Relaxed crystal structures

Cu16Zn8Sn7TaPTe7Se24 (Cm), relaxed in HSEsol:
{"group": "Cm", "cell": {"a": 16.273, "b": 16.156, "c": 11.52, "beta": 89.92}, "sites": [["Cu", "4b", 0.002, 0.1177, 0], ["Cu", "4b", 0.4986, 0.1169, -0.002], ["Cu", "4b", 0.2523, 0.1146, 0.0233], ["Cu", "4b", 0.7495, 0.1326, 0.0019], ["Cu", "4b", 0.2489, 0.1176, 0.4981], ["Cu", "4b", 0.7491, 0.1181, 0.4998], ["Cu", "4b", 0.0007, 0.1324, 0.5013], ["Cu", "4b", 0.4971, 0.1324, 0.4991], ["Zn", "2a", 0.1354, 0, 0.2503], ["Zn", "2a", 0.6174, 0, 0.2617], ["Zn", "2a", 0.3697, 0, 0.7625], ["Zn", "2a", 0.8705, 0, 0.7628], ["Zn", "4b", 0.3687, 0.2529, 0.2587], ["Zn", "4b", 0.1213, 0.2479, 0.7649], ["Ta", "2a", 0.3712, 0, 0.2558], ["Sn", "2a", 0.8819, 0, 0.2574], ["Sn", "2a", 0.1298, 0, 0.7615], ["Sn", "2a", 0.6281, 0, 0.7574], ["Sn", "4b", 0.1284, 0.2496, 0.2591], ["Sn", "4b", 0.3779, 0.2488, 0.761], ["P", "2a", 0.2574, 0, 0.1378], ["Te", "2a", 0.7449, 0, 0.1211], ["Te", "2a", 0.4937, 0, 0.6184], ["Te", "2a", 0.9962, 0, 0.621], ["Te", "4b", 0.4951, 0.2491, 0.1186], ["Te", "4b", 0.245, 0.2494, 0.619], ["Se", "2a", 0.0086, 0, 0.1277], ["Se", "2a", 0.4935, 0, 0.1334], ["Se", "2a", 0.2539, 0, 0.6266], ["Se", "2a", 0.754, 0, 0.6274], ["Se", "4b", 0.2523, 0.2472, 0.1257], ["Se", "4b", 0.0038, 0.2506, 0.6295], ["Se", "4b", 0.8749, 0.1273, 0.3893], ["Se", "4b", 0.3729, 0.1239, 0.3791], ["Se", "4b", 0.1243, 0.121, 0.386], ["Se", "4b", 0.6231, 0.1226, 0.3891], ["Se", "4b", 0.1299, 0.1258, 0.895], ["Se", "4b", 0.6243, 0.127, 0.8894], ["Se", "4b", 0.3718, 0.1209, 0.8921], ["Se", "4b", 0.8751, 0.1229, 0.8906]]}
